Relaxed point defects in SnN2 (Pa-3)

Each is one defect in a periodic cell, named by the atoms that it adds and removes. Nearby atoms may have rearranged, and its site needn't be the most stable one. Unless it was free, the lattice is the bulk crystal's, which may come from another functional.

N in place of one Sn atom (N65Sn31, charge -1), loosely relaxed in r2SCAN:
96
Lattice="10.1736 0 0 0 10.1736 0 0 0 10.1736" pbc="T T T"
Sn 5.143 0.007 0.002
Sn 7.733 2.509 0.012
Sn 2.591 7.689 0.033
N 8.275 9.564 0.343
N 4.705 2.111 0.434
N 2.964 4.684 0.417
N 8.06 4.675 0.418
N 4.667 7.2 0.43
N 3.035 9.772 0.403
N 9.747 2.251 0.458
N 9.64 7.233 0.456
N 2.137 2.129 2.11
N 7.219 2.102 2.121
N 0.442 4.709 2.11
N 5.518 4.657 2.114
N 2.116 7.217 2.109
N 7.175 7.197 2.124
N 5.553 9.741 2.112
N 0.44 9.715 2.222
Sn 2.504 0.012 2.496
Sn 0.008 2.534 2.474
Sn 5.104 2.533 2.54
Sn 2.544 5.093 2.534
Sn 7.641 5.078 2.536
Sn 7.67 0.004 2.575
Sn 5.084 7.631 2.552
Sn 10.163 7.673 2.559
N 4.677 0.418 2.959
N 9.766 0.411 2.98
N 2.991 2.982 2.966
N 8.063 2.965 2.984
N 4.661 5.513 2.968
N 9.752 5.547 2.97
N 2.974 8.07 2.964
N 8.031 8.056 2.972
N 0.438 2.982 4.616
N 2.133 0.441 4.662
N 7.202 0.42 4.658
N 5.528 2.968 4.659
N 2.12 5.536 4.658
N 7.2 5.511 4.651
N 0.421 8.048 4.667
N 5.503 8.058 4.662
Sn 0.01 0.013 5.072
Sn 5.081 0.007 5.088
Sn 2.546 2.549 5.079
Sn 7.65 2.537 5.091
Sn 0.007 5.082 5.079
Sn 5.085 5.078 5.083
Sn 7.617 7.623 5.078
Sn 2.53 7.656 5.09
N 4.663 2.12 5.516
N 9.772 2.139 5.496
N 2.972 4.674 5.512
N 8.062 4.659 5.505
N 4.643 7.203 5.515
N 9.735 7.198 5.517
N 8.059 9.72 5.492
N 2.974 9.761 5.536
N 2.132 2.143 7.192
N 7.205 2.12 7.202
N 0.426 4.678 7.205
N 5.512 4.662 7.199
N 2.095 7.215 7.227
N 7.194 7.181 7.185
N 5.557 9.741 7.2
N 0.41 9.767 7.166
Sn 7.679 0.001 7.615
Sn 5.102 2.537 7.64
Sn 2.536 5.098 7.634
Sn 7.634 5.071 7.614
Sn 5.083 7.637 7.619
Sn 10.135 7.668 7.585
Sn 2.522 0.027 7.691
Sn 0.014 2.515 7.668
N 9.712 0.466 7.865
N 2.988 3.001 8.048
N 4.717 0.419 8.064
N 8.068 2.976 8.057
N 4.66 5.52 8.056
N 9.752 5.549 8.05
N 8.035 8.034 8.051
N 2.946 8.068 8.083
N 2.231 0.46 9.716
N 7.183 5.49 9.73
N 2.118 5.57 9.747
N 5.518 8.05 9.739
N 7.4 0.345 9.768
N 5.579 2.95 9.754
N 0.434 3.04 9.751
N 0.087 8.343 9.921
N 9.671 9.583 10.096
Sn 2.512 2.489 10.153
Sn 0.01 5.112 10.165
Sn 5.075 5.055 10.172
Sn 7.559 7.536 10.159

N in place of one Sn atom (N65Sn31, charge -3), loosely relaxed in r2SCAN:
96
Lattice="10.1736 0 0 0 10.1736 0 0 0 10.1736" pbc="T T T"
Sn 5.111 0 0.002
Sn 2.507 2.54 0.007
Sn 7.684 2.491 0.019
Sn 5.094 5.076 0.01
Sn 10.126 5.125 0.049
Sn 7.701 7.636 0.047
Sn 2.601 7.654 0.023
N 4.656 2.136 0.439
N 7.993 4.61 0.417
N 2.971 4.685 0.425
N 4.671 7.199 0.426
N 3.028 9.783 0.389
N 9.718 2.231 0.456
N 7.938 9.688 0.465
N 9.606 7.012 0.571
N 2.118 2.126 2.12
N 7.186 2.102 2.139
N 5.506 4.655 2.132
N 2.13 7.202 2.111
N 5.495 9.75 2.138
N 0.438 4.649 2.167
N 7.149 7.18 2.169
N 0.46 9.696 2.234
Sn 5.087 2.531 2.543
Sn 10.153 2.506 2.483
Sn 2.529 5.089 2.546
Sn 7.649 5.084 2.526
Sn 10.147 7.649 2.466
Sn 2.483 10.172 2.512
Sn 7.66 10.157 2.494
Sn 5.085 7.64 2.552
N 4.617 0.424 2.977
N 9.755 0.406 2.995
N 2.973 2.979 2.977
N 8.039 2.967 2.994
N 4.645 5.512 2.982
N 9.756 5.497 3.024
N 8.024 8.042 3.001
N 2.986 8.053 2.968
N 7.196 0.412 4.645
N 0.425 2.961 4.637
N 0.415 8.028 4.636
N 2.123 0.44 4.673
N 5.514 2.967 4.667
N 2.115 5.524 4.673
N 7.195 5.506 4.668
N 5.499 8.054 4.671
Sn 10.16 10.172 5.045
Sn 5.087 0.002 5.082
Sn 2.533 2.541 5.087
Sn 7.64 2.523 5.091
Sn 5.084 5.081 5.091
Sn 10.167 5.059 5.087
Sn 2.523 7.644 5.076
Sn 7.617 7.628 5.08
N 4.653 2.119 5.527
N 9.755 2.125 5.523
N 2.971 4.664 5.524
N 8.044 4.65 5.533
N 4.644 7.201 5.53
N 9.736 7.184 5.501
N 8.04 9.728 5.513
N 2.971 9.752 5.528
N 0.398 9.774 7.109
N 2.118 2.141 7.202
N 7.194 2.117 7.2
N 0.424 4.665 7.205
N 5.509 4.659 7.208
N 2.111 7.21 7.216
N 7.214 7.195 7.199
N 5.543 9.746 7.194
Sn 5.087 2.534 7.649
Sn 2.533 5.095 7.644
Sn 5.101 7.637 7.64
Sn 10.14 7.637 7.551
Sn 2.531 0.02 7.655
Sn 7.664 0.002 7.661
Sn 0.004 2.518 7.676
Sn 7.629 5.08 7.652
N 9.745 0.441 7.893
N 4.672 0.419 8.037
N 2.975 2.997 8.06
N 8.056 2.968 8.059
N 4.652 5.518 8.06
N 9.753 5.537 8.054
N 8.063 8.05 8.064
N 2.977 8.06 8.053
N 0.61 8.648 9.485
N 2.313 0.51 9.712
N 5.53 8.038 9.734
N 7.172 0.398 9.762
N 0.405 3.046 9.767
N 5.531 2.966 9.755
N 7.175 5.512 9.75
N 2.105 5.552 9.752
N 0.238 9.708 9.795

N in place of one Sn atom (N65Sn31, charge -5), loosely relaxed in r2SCAN:
96
Lattice="10.1736 0 0 0 10.1736 0 0 0 10.1736" pbc="T T T"
Sn 7.686 2.49 0.015
Sn 5.087 5.083 0.013
Sn 10.159 5.12 0.041
Sn 7.687 7.621 0.05
Sn 2.452 7.687 0.031
Sn 5.111 10.172 0.016
N 4.695 2.14 0.448
N 2.986 4.594 0.44
N 8.003 4.601 0.411
N 4.646 7.188 0.432
N 3.078 9.864 0.434
N 9.717 2.224 0.456
N 7.87 9.664 0.5
N 9.573 6.984 0.6
N 2.121 2.122 2.129
N 7.198 2.097 2.141
N 5.527 4.646 2.135
N 0.44 4.637 2.163
N 2.137 7.143 2.234
N 7.149 7.173 2.174
N 0.474 9.678 2.246
N 5.512 9.748 2.171
Sn 5.097 2.523 2.537
Sn 10.167 2.501 2.478
Sn 7.663 5.085 2.519
Sn 0.003 7.632 2.466
Sn 5.076 7.635 2.542
Sn 7.656 10.147 2.511
Sn 2.496 10.163 2.498
Sn 2.538 5.072 2.562
N 4.629 0.424 2.998
N 9.757 0.4 2.987
N 2.983 2.971 2.983
N 8.052 2.966 2.992
N 4.664 5.497 2.987
N 9.76 5.483 3.027
N 2.996 8.038 3.026
N 8.037 8.031 2.999
N 7.199 0.415 4.647
N 0.436 2.976 4.616
N 0.414 8.031 4.639
N 2.136 0.45 4.652
N 5.523 2.971 4.663
N 2.13 5.507 4.688
N 7.204 5.507 4.667
N 5.507 8.046 4.664
Sn 10.172 0.01 5.032
Sn 2.54 2.538 5.088
Sn 7.652 2.529 5.09
Sn 0.01 5.069 5.085
Sn 5.091 5.083 5.095
Sn 2.53 7.643 5.09
Sn 7.62 7.631 5.077
Sn 5.084 10.172 5.09
N 4.664 2.124 5.524
N 9.766 2.149 5.502
N 2.981 4.655 5.547
N 8.056 4.656 5.532
N 4.661 7.185 5.52
N 9.736 7.19 5.507
N 8.044 9.724 5.505
N 2.97 9.771 5.532
N 0.4 9.814 7.069
N 2.128 2.138 7.193
N 7.195 2.135 7.198
N 0.426 4.677 7.196
N 5.52 4.658 7.209
N 2.118 7.216 7.194
N 7.207 7.202 7.197
N 5.569 9.762 7.189
Sn 5.093 7.647 7.639
Sn 10.146 7.67 7.555
Sn 2.527 0.013 7.675
Sn 7.674 0.014 7.657
Sn 0.011 2.537 7.663
Sn 5.089 2.533 7.653
Sn 2.541 5.095 7.665
Sn 7.634 5.092 7.651
N 9.709 0.514 7.791
N 4.683 0.426 8.029
N 2.992 2.996 8.039
N 9.759 5.556 8.047
N 3.022 8.098 7.966
N 8.058 2.987 8.055
N 4.663 5.517 8.06
N 8.056 8.053 8.063
N 0.398 8.718 9.412
N 2.334 0.539 9.696
N 7.182 5.501 9.748
N 5.524 8.017 9.747
N 7.168 0.392 9.767
N 0.396 3.04 9.764
N 5.549 2.978 9.756
N 2.124 5.422 9.751
N 10.155 9.724 9.801
Sn 2.525 2.52 10.172

N in place of one Sn atom (N65Sn31, charge -7), loosely relaxed in r2SCAN:
96
Lattice="10.1736 0 0 0 10.1736 0 0 0 10.1736" pbc="T T T"
Sn 5.082 5.121 0
Sn 10.141 5.067 0.013
Sn 7.663 7.894 0.081
N 9.326 9.935 0.15
N 0.266 9.818 0.272
N 4.626 2.172 0.433
N 2.981 4.624 0.433
N 7.983 4.658 0.4
N 9.851 7.073 0.449
N 4.583 7.213 0.405
N 3.004 9.8 0.382
N 9.661 2.325 0.476
N 2.095 2.122 2.103
N 7.135 2.19 2.123
N 5.464 4.665 2.124
N 2.103 7.201 2.13
N 5.409 9.744 2.113
N 0.435 4.627 2.159
N 7.147 7.075 2.274
Sn 7.708 10.095 2.272
Sn 5.061 2.544 2.522
Sn 10.136 2.497 2.501
Sn 2.511 5.092 2.537
Sn 7.613 5.056 2.533
Sn 5.081 7.649 2.532
Sn 10.14 7.64 2.538
Sn 2.506 10.171 2.516
N 0.539 9.649 2.557
N 4.575 0.432 2.969
N 2.946 2.974 2.971
N 8.013 2.995 2.987
N 4.614 5.524 2.977
N 9.75 5.501 2.983
N 2.98 8.043 2.982
N 9.83 0.453 3.123
N 8.045 7.885 3.09
N 7.177 0.412 4.6
N 0.402 2.994 4.633
N 2.124 0.454 4.687
N 5.476 2.981 4.651
N 2.092 5.519 4.663
N 7.161 5.478 4.677
N 0.375 8.005 4.695
N 5.469 8.059 4.657
Sn 5.087 0.008 5.063
Sn 10.138 0.004 5.128
Sn 2.506 2.54 5.088
Sn 7.614 2.51 5.07
Sn 5.065 5.089 5.086
Sn 10.135 5.077 5.095
Sn 7.603 7.624 5.109
Sn 2.491 7.652 5.074
N 4.626 2.13 5.517
N 9.73 2.171 5.525
N 8.015 4.634 5.537
N 2.946 4.664 5.519
N 4.61 7.205 5.51
N 7.992 9.749 5.52
N 2.97 9.759 5.53
N 9.728 7.158 5.584
N 7.156 2.166 7.147
N 2.085 2.152 7.19
N 0.389 4.642 7.206
N 5.472 4.661 7.201
N 2.076 7.207 7.175
N 7.144 7.191 7.156
N 0.391 9.774 7.173
N 5.498 9.755 7.154
Sn 2.489 0.016 7.646
Sn 5.045 7.658 7.62
Sn 7.619 0.034 7.695
Sn 5.071 2.52 7.657
Sn 10.131 2.52 7.656
Sn 2.497 5.109 7.653
Sn 7.594 5.096 7.662
Sn 10.114 7.652 7.668
N 9.659 0.513 7.862
N 4.595 0.412 7.971
N 2.951 3.01 8.038
N 8.009 2.997 8.032
N 4.618 5.533 8.041
N 9.689 5.493 8.042
N 2.937 8.063 8.026
N 8.009 8.063 7.975
N 2.338 0.542 9.642
N 6.957 0.62 9.567
N 0.534 7.65 9.632
N 5.465 3.042 9.75
N 5.388 8.062 9.684
N 0.391 3.038 9.75
N 2.14 5.498 9.766
N 7.165 5.588 9.753
Sn 5.091 0.026 10.136
Sn 2.504 2.53 10.158
Sn 7.611 2.479 10.165
Sn 2.504 7.67 10.169

N in place of one Sn atom (N65Sn31, charge +2, atomic moments summing to 2.2 μB), loosely relaxed in r2SCAN:
96
Lattice="10.1736 0 0 0 10.1736 0 0 0 10.1736" pbc="T T T"
Sn 5.17 0.007 0
Sn 2.547 2.548 0.03
Sn 5.092 5.073 0.001
Sn 2.573 7.617 0.018
N 8.372 9.904 0.021
N 4.698 2.103 0.43
N 9.751 2.186 0.448
N 2.985 4.65 0.443
N 8.064 4.68 0.416
N 4.685 7.213 0.43
N 9.769 7.223 0.415
N 2.954 9.771 0.432
N 2.132 2.124 2.135
N 7.226 2.104 2.1
N 0.441 4.685 2.122
N 5.532 4.669 2.113
N 2.127 7.224 2.122
N 7.219 7.241 2.072
N 5.542 9.749 2.108
N 0.456 9.737 2.312
Sn 0.019 2.55 2.513
Sn 5.1 2.558 2.546
Sn 7.644 5.091 2.528
Sn 5.091 7.629 2.548
Sn 2.556 0.03 2.565
Sn 7.646 0.033 2.617
Sn 2.557 5.098 2.556
Sn 0.014 7.641 2.557
N 8.065 8.094 2.929
N 4.695 0.433 2.963
N 9.787 0.406 2.961
N 2.986 2.979 2.992
N 8.073 2.963 2.965
N 4.675 5.522 2.969
N 9.756 5.53 2.971
N 2.982 8.085 2.982
N 7.203 5.518 4.636
N 2.099 0.436 4.701
N 7.201 0.437 4.668
N 0.423 2.959 4.672
N 5.513 2.969 4.66
N 2.112 5.52 4.667
N 0.414 8.088 4.704
N 5.514 8.068 4.66
Sn 5.058 0.002 5.082
Sn 2.543 2.557 5.108
Sn 7.625 2.57 5.071
Sn 0.007 5.087 5.086
Sn 5.08 5.086 5.082
Sn 2.543 7.631 5.098
Sn 7.62 7.616 5.076
Sn 0.007 0.013 5.193
N 4.659 2.112 5.517
N 9.741 2.113 5.533
N 2.969 4.667 5.527
N 8.065 4.671 5.495
N 4.657 7.203 5.508
N 9.734 7.209 5.523
N 8.058 9.742 5.499
N 2.944 9.75 5.555
N 2.103 2.102 7.23
N 7.203 2.127 7.168
N 0.422 4.667 7.21
N 5.507 4.654 7.2
N 2.099 7.207 7.215
N 7.182 7.192 7.189
N 5.47 9.731 7.194
N 0.353 9.764 7.409
Sn 7.519 10.171 7.524
Sn 5.081 2.546 7.636
Sn 2.544 5.085 7.642
Sn 7.622 5.078 7.607
Sn 5.069 7.61 7.62
Sn 10.147 7.604 7.631
Sn 0.011 2.593 7.656
Sn 2.528 10.166 7.675
N 8.062 2.964 8.027
N 8.031 8.063 8.028
N 4.667 0.42 8.076
N 2.962 2.961 8.079
N 4.661 5.508 8.063
N 9.73 5.503 8.064
N 2.959 8.058 8.076
N 9.583 0.325 8.274
N 7.28 0.449 9.631
N 9.544 9.999 9.581
N 7.201 5.504 9.726
N 0.468 7.797 9.725
N 2.316 0.45 9.764
N 0.423 2.958 9.774
N 5.55 2.957 9.75
N 2.128 5.502 9.766
N 5.53 8.067 9.75
Sn 7.631 7.56 10.111
Sn 7.691 2.569 10.163
Sn 0.012 5.044 10.171

N in place of one Sn atom (N65Sn31, charge -2, atomic moments summing to 0.8 μB), loosely relaxed in r2SCAN:
96
Lattice="10.1736 0 0 0 10.1736 0 0 0 10.1736" pbc="T T T"
Sn 5.099 0.001 0.001
Sn 2.512 2.549 0.014
Sn 7.67 2.507 0.017
Sn 5.096 5.076 0.009
Sn 10.135 5.131 0.045
Sn 2.604 7.648 0.024
Sn 7.707 7.617 0.039
N 4.663 2.129 0.435
N 8 4.611 0.418
N 2.972 4.688 0.427
N 4.68 7.205 0.426
N 3.009 9.793 0.392
N 9.724 2.236 0.451
N 7.924 9.708 0.461
N 9.61 7.022 0.571
N 2.12 2.126 2.122
N 7.189 2.105 2.135
N 5.509 4.657 2.128
N 2.131 7.205 2.108
N 5.492 9.754 2.128
N 0.435 4.646 2.163
N 7.152 7.193 2.157
N 0.455 9.703 2.222
Sn 5.088 2.536 2.549
Sn 10.161 2.508 2.499
Sn 7.65 5.089 2.531
Sn 10.148 7.651 2.466
Sn 2.48 10.172 2.526
Sn 7.655 10.167 2.518
Sn 2.53 5.088 2.554
Sn 5.085 7.638 2.557
N 4.624 0.423 2.972
N 9.757 0.406 2.987
N 2.974 2.979 2.978
N 8.044 2.968 2.989
N 4.648 5.512 2.979
N 9.759 5.495 3.019
N 8.025 8.048 2.993
N 2.985 8.054 2.967
N 7.193 0.416 4.65
N 0.425 2.962 4.642
N 0.415 8.031 4.635
N 2.121 0.443 4.676
N 5.514 2.969 4.668
N 2.113 5.525 4.675
N 7.194 5.508 4.667
N 5.5 8.057 4.672
Sn 10.16 10.171 5.044
Sn 5.083 0.002 5.085
Sn 2.533 2.545 5.091
Sn 7.637 2.53 5.091
Sn 5.084 5.083 5.092
Sn 10.167 5.061 5.085
Sn 2.524 7.643 5.077
Sn 7.617 7.626 5.077
N 4.653 2.119 5.525
N 9.753 2.123 5.519
N 2.971 4.665 5.524
N 8.046 4.652 5.529
N 4.643 7.202 5.528
N 9.736 7.185 5.495
N 8.04 9.726 5.507
N 2.97 9.754 5.529
N 0.395 9.773 7.113
N 2.116 2.136 7.206
N 7.194 2.113 7.203
N 0.423 4.663 7.207
N 5.508 4.659 7.209
N 2.111 7.207 7.219
N 7.215 7.194 7.201
N 5.539 9.744 7.199
Sn 10.141 7.632 7.543
Sn 5.086 2.536 7.643
Sn 2.536 5.09 7.641
Sn 7.628 5.077 7.643
Sn 5.101 7.633 7.636
Sn 7.665 10.171 7.64
Sn 2.526 0.016 7.652
Sn 0.001 2.518 7.667
N 9.745 0.44 7.895
N 4.675 0.416 8.047
N 2.973 2.991 8.065
N 8.055 2.965 8.062
N 4.653 5.518 8.063
N 9.754 5.533 8.054
N 8.065 8.048 8.066
N 2.975 8.057 8.056
N 0.612 8.637 9.485
N 2.299 0.508 9.724
N 7.18 5.5 9.749
N 5.536 8.046 9.742
N 7.193 0.391 9.766
N 0.393 3.027 9.775
N 5.529 2.961 9.755
N 2.11 5.547 9.752
N 0.229 9.692 9.795

N in place of one Sn atom (N65Sn31, charge -4, atomic moments summing to 0.8 μB), loosely relaxed in r2SCAN:
96
Lattice="10.1736 0 0 0 10.1736 0 0 0 10.1736" pbc="T T T"
Sn 5.109 0.005 0.003
Sn 7.682 2.491 0.015
Sn 5.089 5.079 0.005
Sn 10.131 5.116 0.041
Sn 7.695 7.636 0.048
Sn 2.57 7.67 0.019
N 4.664 2.141 0.444
N 7.99 4.603 0.414
N 2.97 4.67 0.422
N 4.661 7.2 0.426
N 3.048 9.81 0.406
N 9.718 2.219 0.456
N 7.914 9.682 0.481
N 9.569 6.979 0.611
N 2.12 2.127 2.116
N 7.19 2.101 2.138
N 5.51 4.654 2.128
N 2.13 7.193 2.131
N 5.503 9.751 2.147
N 0.437 4.643 2.165
N 7.141 7.179 2.174
N 0.466 9.683 2.264
Sn 2.487 0.001 2.507
Sn 5.09 2.53 2.539
Sn 10.159 2.503 2.483
Sn 2.528 5.087 2.543
Sn 7.655 5.088 2.519
Sn 10.147 7.64 2.477
Sn 7.657 10.153 2.503
Sn 5.08 7.642 2.551
N 4.622 0.425 2.981
N 9.754 0.404 3.003
N 2.976 2.979 2.974
N 8.042 2.968 2.991
N 4.648 5.51 2.979
N 9.758 5.487 3.03
N 8.021 8.038 3.004
N 2.986 8.052 2.98
N 7.197 0.414 4.646
N 0.429 2.969 4.625
N 0.412 8.024 4.64
N 2.134 0.449 4.661
N 5.518 2.973 4.661
N 2.118 5.521 4.668
N 7.198 5.508 4.665
N 5.502 8.054 4.669
Sn 10.168 0.006 5.048
Sn 5.085 0.004 5.086
Sn 2.535 2.541 5.084
Sn 7.645 2.526 5.09
Sn 5.086 5.086 5.089
Sn 10.171 5.064 5.092
Sn 2.521 7.647 5.08
Sn 7.621 7.631 5.085
N 4.657 2.126 5.521
N 9.754 2.141 5.512
N 2.974 4.662 5.521
N 8.046 4.652 5.53
N 4.646 7.198 5.523
N 9.737 7.186 5.516
N 8.04 9.726 5.51
N 2.973 9.761 5.528
N 0.408 9.798 7.084
N 2.118 2.146 7.194
N 7.185 2.128 7.199
N 0.422 4.661 7.204
N 5.51 4.661 7.205
N 2.127 7.207 7.201
N 7.204 7.2 7.201
N 5.554 9.757 7.191
Sn 5.08 2.535 7.646
Sn 2.533 5.1 7.644
Sn 5.099 7.646 7.637
Sn 10.146 7.661 7.58
Sn 2.519 0.02 7.664
Sn 7.676 0.011 7.661
Sn 10.17 2.518 7.67
Sn 7.63 5.087 7.65
N 9.721 0.478 7.854
N 4.672 0.423 8.031
N 2.975 3.007 8.047
N 3 8.068 8.028
N 8.046 2.981 8.058
N 4.653 5.521 8.056
N 9.749 5.534 8.05
N 8.048 8.058 8.068
N 0.633 8.573 9.479
N 2.34 0.534 9.692
N 2.107 5.535 9.747
N 5.528 8.036 9.738
N 7.17 0.399 9.768
N 0.4 3.042 9.767
N 5.533 2.97 9.754
N 7.173 5.509 9.75
N 0.211 9.605 9.855
Sn 2.51 2.537 10.169

N in place of one Sn atom (N65Sn31, charge -6, atomic moments summing to 0.8 μB), loosely relaxed in r2SCAN:
96
Lattice="10.1736 0 0 0 10.1736 0 0 0 10.1736" pbc="T T T"
Sn 10.138 5.071 0.002
Sn 7.641 7.865 0.101
N 9.328 9.962 0.163
N 0.258 9.77 0.28
N 4.627 2.177 0.433
N 2.979 4.626 0.433
N 7.987 4.662 0.405
N 9.812 7.095 0.43
N 4.595 7.217 0.412
N 3.006 9.799 0.384
N 9.663 2.327 0.47
N 2.094 2.12 2.104
N 7.154 2.148 2.119
N 0.432 4.642 2.149
N 5.477 4.665 2.124
N 2.106 7.198 2.126
N 5.43 9.748 2.117
N 7.159 7.087 2.261
Sn 7.679 10.076 2.305
Sn 2.51 0.004 2.513
Sn 5.064 2.543 2.52
Sn 10.139 2.501 2.491
Sn 2.515 5.083 2.536
Sn 7.616 5.052 2.532
Sn 5.079 7.647 2.539
Sn 10.146 7.637 2.541
N 0.529 9.657 2.533
N 4.59 0.432 2.972
N 2.948 2.971 2.97
N 8.019 2.974 2.984
N 4.622 5.522 2.976
N 9.744 5.503 2.983
N 2.974 8.047 2.981
N 9.79 0.427 3.086
N 8.039 7.903 3.083
N 7.181 0.403 4.596
N 0.4 2.987 4.622
N 5.48 2.981 4.645
N 2.117 0.456 4.68
N 2.093 5.519 4.66
N 7.168 5.487 4.677
N 0.378 8.01 4.692
N 5.478 8.057 4.661
Sn 5.086 0.008 5.068
Sn 10.133 0.003 5.118
Sn 2.506 2.544 5.084
Sn 7.613 2.509 5.07
Sn 5.062 5.089 5.087
Sn 10.139 5.073 5.095
Sn 2.496 7.65 5.082
Sn 7.601 7.626 5.12
N 4.628 2.131 5.512
N 9.73 2.161 5.513
N 8.019 4.636 5.535
N 2.947 4.664 5.518
N 4.617 7.204 5.514
N 7.996 9.74 5.516
N 2.962 9.76 5.526
N 9.723 7.164 5.575
N 7.153 2.168 7.145
N 2.083 2.151 7.186
N 0.389 4.643 7.202
N 5.476 4.666 7.201
N 2.082 7.207 7.179
N 7.158 7.203 7.194
N 0.384 9.771 7.164
N 5.495 9.758 7.159
Sn 2.481 0.017 7.649
Sn 5.047 7.659 7.624
Sn 7.618 0.045 7.695
Sn 5.067 2.524 7.655
Sn 10.128 2.518 7.654
Sn 2.498 5.108 7.65
Sn 7.595 5.097 7.664
Sn 10.123 7.653 7.663
N 9.658 0.513 7.86
N 4.59 0.417 7.974
N 2.948 3.009 8.035
N 8.006 2.999 8.028
N 4.619 5.535 8.042
N 9.689 5.498 8.036
N 2.937 8.067 8.034
N 8.017 8.078 8.022
N 6.966 0.605 9.579
N 0.527 7.655 9.632
N 2.322 0.539 9.652
N 0.391 3.043 9.747
N 5.468 3.043 9.749
N 5.412 8.064 9.7
N 2.138 5.502 9.769
N 7.168 5.596 9.762
Sn 5.089 0.039 10.132
Sn 2.501 2.53 10.157
Sn 7.614 2.48 10.154
Sn 5.08 5.119 10.172
Sn 2.503 7.67 10.17
